Relaxed structures: Fm-3m MgO(100) on Fm-3m CaS(100)

9 cells of MgO(100) on 5 of CaS(100), with [01-1] along [01-3]; the film is strained by +1.2% and +1.2% in the plane and −0.4% along its normal. The learned potential PET-MAD placed the film on the substrate, for up to three pairs of terminations. DFT then relaxed up to 6 Å on each side of the interface, with the rest of the substrate held and the rest of the film rigid, and the same atoms of each slab alone.

The interface (35 Ca, 81 Mg, 81 O and 35 S atoms), relaxed in r2SCAN+rVV10:
232
Lattice="4.0193 8.0386 0 -8.0386 4.0193 0 0 0 50.4" pbc="T T F"
S -2.006 2.008 6.85
S -6.026 6.027 6.85
S -2.006 6.027 6.85
S 2.013 6.027 6.85
S -2.006 10.046 6.85
Ca -4.016 4.017 6.931
Ca 0.003 4.017 6.931
Ca -4.016 8.036 6.931
Ca 0.003 8.036 6.931
Ca -4.016 12.055 6.931
S 0 -0.001 9.724
Ca -2.007 2.009 9.69
S -4.019 4.019 9.724
S 0 4.019 9.724
Ca -6.027 6.028 9.69
Ca -2.007 6.028 9.69
Ca 2.012 6.028 9.69
S -4.019 8.038 9.724
S 0 8.038 9.724
Ca -2.007 10.047 9.69
Ca 0 0 12.547
S -2.01 2.01 12.547
Ca -4.019 4.019 12.547
Ca 0 4.019 12.547
S -6.029 6.029 12.547
S -2.01 6.029 12.547
S 2.01 6.029 12.547
Ca -4.019 8.039 12.547
Ca 0 8.039 12.547
S -2.01 10.048 12.547
S 0 0 15.389
Ca -2.01 2.01 15.389
S -4.019 4.019 15.389
S 0 4.019 15.389
Ca -6.029 6.029 15.389
Ca -2.01 6.029 15.389
Ca 2.01 6.029 15.389
S -4.019 8.039 15.389
S 0 8.039 15.389
Ca -2.01 10.048 15.389
Ca 0 0 18.231
S -2.01 2.01 18.231
Ca -4.019 4.019 18.231
Ca 0 4.019 18.231
S -6.029 6.029 18.231
S -2.01 6.029 18.231
S 2.01 6.029 18.231
Ca -4.019 8.039 18.231
Ca 0 8.039 18.231
S -2.01 10.048 18.231
S 0 4.019 21.027
S 0.001 0.001 21.073
Ca -2.013 2.002 21.075
S -4.018 4.018 21.073
Ca -6.021 6.025 21.075
Ca -2.018 6.033 21.075
Ca 2.014 6.038 21.075
S -4.02 8.04 21.072
S -0.001 8.038 21.072
Ca -2.01 10.049 21.073
Ca -0.001 4.019 23.753
S -1.968 2.004 23.909
Ca -4.076 4.079 23.902
S -2.015 5.988 23.909
S 1.968 6.035 23.909
S -6.022 6.072 23.909
Ca -3.963 7.982 23.898
Ca 3.962 7.981 23.902
Ca 0.059 8.095 23.898
S -2.01 10.048 23.883
O -4.636 4.634 26.734
O -3.378 7.424 26.739
O 3.417 7.41 26.734
O 0.627 8.668 26.739
Mg -1.345 1.396 26.792
Mg -2.612 5.377 26.789
Mg 1.369 6.644 26.789
Mg -5.402 6.682 26.792
O 0.657 2.016 26.903
Mg -4.017 2.638 26.933
O -1.99 3.375 26.902
Mg -6.645 4.009 26.931
O 2.017 4.664 26.901
O -0.632 6.024 26.901
Mg -1.369 8.05 26.934
Mg -3.995 9.42 26.932
Mg 0.013 4.02 27.029
O -1.997 10.049 26.998
O -1.347 1.329 28.938
Mg -4.654 4.697 28.947
O -2.678 5.379 28.938
O -5.335 6.679 28.938
O 1.372 6.71 28.938
Mg -3.36 7.361 28.947
Mg 3.354 7.392 28.947
Mg 0.69 8.686 28.947
Mg 0.679 2 28.968
O -3.995 2.671 28.976
Mg -2.006 3.354 28.968
O -6.677 4.031 28.975
O 0.013 4.02 29.018
Mg 2.032 4.686 28.968
Mg -0.653 6.039 28.968
O -1.336 8.027 28.976
O -4.018 9.388 28.975
Mg -1.997 10.049 29.005
Mg -1.332 1.339 31.048
O -4.672 4.689 31.045
Mg -2.668 5.364 31.047
Mg -5.345 6.694 31.048
Mg 1.357 6.701 31.047
O -3.341 7.37 31.045
O 3.363 7.374 31.045
O 0.681 8.704 31.045
O 0.681 2.007 31.05
Mg -4.002 2.678 31.056
O -2 3.351 31.05
Mg -6.684 4.024 31.056
Mg 0.013 4.02 31.064
O 2.025 4.688 31.05
O -0.656 6.032 31.05
Mg -1.329 8.034 31.056
Mg -4.011 9.381 31.056
O -1.997 10.049 31.058
O -1.327 1.34 33.138
Mg 0.683 2.01 33.138
O -4.007 2.68 33.138
Mg -1.997 3.35 33.138
O -6.686 4.02 33.138
O 0.013 4.02 33.138
Mg -4.676 4.689 33.138
Mg 2.022 4.69 33.138
O -2.667 5.359 33.138
Mg -0.657 6.029 33.138
O -5.346 6.699 33.138
O 1.352 6.699 33.138
Mg -3.337 7.369 33.138
Mg 3.362 7.369 33.138
O -1.327 8.039 33.138
Mg 0.682 8.709 33.138
O -4.007 9.379 33.138
Mg -1.997 10.049 33.138
Mg -1.327 1.34 35.221
O 0.683 2.01 35.221
Mg -4.007 2.68 35.221
O -1.997 3.35 35.221
Mg -6.686 4.02 35.221
Mg 0.013 4.02 35.221
O -4.676 4.689 35.221
O 2.022 4.69 35.221
Mg -2.667 5.359 35.221
O -0.657 6.029 35.221
Mg -5.346 6.699 35.221
Mg 1.352 6.699 35.221
O -3.337 7.369 35.221
O 3.362 7.369 35.221
Mg -1.327 8.039 35.221
O 0.682 8.709 35.221
Mg -4.007 9.379 35.221
O -1.997 10.049 35.221
O -1.327 1.34 37.304
Mg 0.683 2.01 37.304
O -4.007 2.68 37.304
Mg -1.997 3.35 37.304
O -6.686 4.02 37.304
O 0.013 4.02 37.304
Mg -4.676 4.689 37.304
Mg 2.022 4.69 37.304
O -2.667 5.359 37.304
Mg -0.657 6.029 37.304
O -5.346 6.699 37.304
O 1.352 6.699 37.304
Mg -3.337 7.369 37.304
Mg 3.362 7.369 37.304
O -1.327 8.039 37.304
Mg 0.682 8.709 37.304
O -4.007 9.379 37.304
Mg -1.997 10.049 37.304
Mg -1.329 1.34 39.39
O 0.681 2.01 39.374
Mg -4.008 2.68 39.39
O -1.998 3.349 39.374
Mg -6.688 4.02 39.39
Mg 0.011 4.02 39.39
O -4.678 4.689 39.374
O 2.021 4.689 39.374
Mg -2.668 5.359 39.39
O -0.659 6.029 39.374
Mg -5.348 6.699 39.39
Mg 1.351 6.699 39.39
O -3.338 7.369 39.374
O 3.361 7.369 39.374
Mg -1.329 8.039 39.39
O 0.681 8.709 39.374
Mg -4.008 9.379 39.39
O -1.998 10.048 39.374
O -1.329 1.34 41.454
Mg 0.682 2.011 41.472
O -4.008 2.68 41.454
Mg -1.997 3.351 41.472
O -6.688 4.02 41.454
O 0.011 4.02 41.454
Mg -4.677 4.691 41.472
Mg 2.022 4.691 41.472
O -2.669 5.36 41.454
Mg -0.658 6.03 41.472
O -5.348 6.699 41.454
O 1.351 6.699 41.454
Mg -3.337 7.37 41.472
Mg 3.362 7.37 41.472
O -1.329 8.039 41.454
Mg 0.682 8.71 41.472
O -4.008 9.379 41.454
Mg -1.997 10.05 41.472
Mg -1.327 1.341 43.547
Mg -4.007 2.681 43.547
Mg -6.686 4.021 43.547
Mg 0.013 4.021 43.547
Mg -2.667 5.36 43.547
Mg -5.346 6.7 43.547
Mg 1.352 6.7 43.547
Mg -1.327 8.04 43.547
Mg -4.007 9.38 43.547
O 0.682 2.011 43.566
O -1.997 3.351 43.566
O -4.677 4.69 43.566
O 2.022 4.69 43.566
O -0.658 6.03 43.566
O -3.337 7.37 43.566
O 3.362 7.37 43.566
O 0.682 8.71 43.566
O -1.997 10.05 43.566

The strained slab of Fm-3m MgO(100) alone (81 Mg and 81 O atoms), relaxed in r2SCAN+rVV10:
162
Lattice="4.0193 8.0386 0 -8.0386 4.0193 0 0 0 30.24" pbc="T T F"
Mg -1.326 1.339 6.796
O 0.683 2.009 6.754
Mg -4.006 2.679 6.796
O -1.996 3.349 6.754
Mg -6.685 4.019 6.796
Mg 0.013 4.019 6.796
O -4.676 4.689 6.754
O 2.023 4.689 6.754
Mg -2.666 5.359 6.796
O -0.656 6.029 6.754
Mg -5.346 6.699 6.796
Mg 1.353 6.699 6.796
O -3.336 7.368 6.754
O 3.363 7.368 6.754
Mg -1.326 8.038 6.796
O 0.683 8.708 6.754
Mg -4.006 9.378 6.796
O -1.996 10.048 6.754
O -1.326 1.339 8.868
Mg 0.683 2.009 8.86
O -4.006 2.679 8.868
Mg -1.996 3.349 8.86
O -6.685 4.019 8.868
O 0.014 4.019 8.868
Mg -4.676 4.689 8.86
Mg 2.023 4.689 8.86
O -2.666 5.359 8.868
Mg -0.656 6.029 8.86
O -5.346 6.699 8.868
O 1.353 6.699 8.868
Mg -3.336 7.368 8.86
Mg 3.363 7.368 8.86
O -1.326 8.038 8.868
Mg 0.683 8.708 8.86
O -4.006 9.378 8.868
Mg -1.996 10.048 8.86
Mg -1.326 1.339 10.951
O 0.683 2.009 10.95
Mg -4.006 2.679 10.951
O -1.996 3.349 10.95
Mg -6.685 4.019 10.951
Mg 0.013 4.019 10.951
O -4.676 4.689 10.95
O 2.023 4.689 10.95
Mg -2.666 5.359 10.951
O -0.656 6.029 10.95
Mg -5.346 6.698 10.951
Mg 1.353 6.698 10.951
O -3.336 7.368 10.95
O 3.363 7.368 10.95
Mg -1.326 8.038 10.951
O 0.683 8.708 10.95
Mg -4.006 9.378 10.951
O -1.996 10.048 10.95
O -1.326 1.339 13.037
Mg 0.683 2.009 13.037
O -4.006 2.679 13.037
Mg -1.996 3.349 13.037
O -6.685 4.019 13.037
O 0.014 4.019 13.037
Mg -4.676 4.689 13.037
Mg 2.023 4.689 13.037
O -2.666 5.359 13.037
Mg -0.656 6.028 13.037
O -5.346 6.698 13.037
O 1.353 6.698 13.037
Mg -3.336 7.368 13.037
Mg 3.363 7.368 13.037
O -1.326 8.038 13.037
Mg 0.683 8.708 13.037
O -4.006 9.378 13.037
Mg -1.996 10.048 13.037
Mg -1.326 1.339 15.12
O 0.683 2.009 15.12
Mg -4.006 2.679 15.12
O -1.996 3.349 15.12
Mg -6.685 4.019 15.12
Mg 0.014 4.019 15.12
O -4.676 4.689 15.12
O 2.023 4.689 15.12
Mg -2.666 5.359 15.12
O -0.656 6.028 15.12
Mg -5.346 6.698 15.12
Mg 1.353 6.698 15.12
O -3.336 7.368 15.12
O 3.363 7.368 15.12
Mg -1.326 8.038 15.12
O 0.683 8.708 15.12
Mg -4.006 9.378 15.12
O -1.996 10.048 15.12
O -1.326 1.339 17.203
Mg 0.683 2.009 17.203
O -4.006 2.679 17.203
Mg -1.996 3.349 17.203
O -6.685 4.019 17.203
O 0.014 4.019 17.203
Mg -4.676 4.689 17.203
Mg 2.023 4.689 17.203
O -2.666 5.359 17.203
Mg -0.656 6.028 17.203
O -5.346 6.698 17.203
O 1.353 6.698 17.203
Mg -3.336 7.368 17.203
Mg 3.363 7.368 17.203
O -1.326 8.038 17.203
Mg 0.683 8.708 17.203
O -4.006 9.378 17.203
Mg -1.996 10.048 17.203
Mg -1.328 1.339 19.289
O 0.682 2.009 19.273
Mg -4.007 2.679 19.289
O -1.998 3.349 19.273
Mg -6.687 4.019 19.289
Mg 0.012 4.019 19.289
O -4.677 4.689 19.273
O 2.022 4.689 19.273
Mg -2.667 5.359 19.289
O -0.658 6.028 19.273
Mg -5.347 6.699 19.289
Mg 1.352 6.699 19.289
O -3.337 7.368 19.273
O 3.361 7.368 19.273
Mg -1.328 8.038 19.289
O 0.682 8.708 19.273
Mg -4.007 9.378 19.289
O -1.998 10.047 19.273
O -1.328 1.34 21.353
Mg 0.683 2.01 21.372
O -4.008 2.679 21.353
Mg -1.996 3.35 21.372
O -6.687 4.019 21.353
O 0.012 4.019 21.353
Mg -4.676 4.69 21.372
Mg 2.023 4.69 21.372
O -2.668 5.359 21.353
Mg -0.657 6.03 21.372
O -5.347 6.699 21.353
O 1.351 6.699 21.353
Mg -3.336 7.369 21.372
Mg 3.363 7.369 21.372
O -1.328 8.038 21.353
Mg 0.683 8.709 21.372
O -4.008 9.378 21.353
Mg -1.996 10.049 21.372
Mg -1.326 1.34 23.446
Mg -4.006 2.68 23.446
Mg -6.685 4.02 23.446
Mg 0.013 4.02 23.446
Mg -2.666 5.36 23.446
Mg -5.346 6.699 23.446
Mg 1.353 6.699 23.446
Mg -1.326 8.039 23.446
Mg -4.006 9.379 23.446
O 0.683 2.01 23.465
O -1.996 3.35 23.465
O -4.676 4.69 23.465
O 2.023 4.69 23.465
O -0.657 6.029 23.465
O -3.336 7.369 23.465
O 3.363 7.369 23.465
O 0.683 8.709 23.465
O -1.996 10.049 23.465
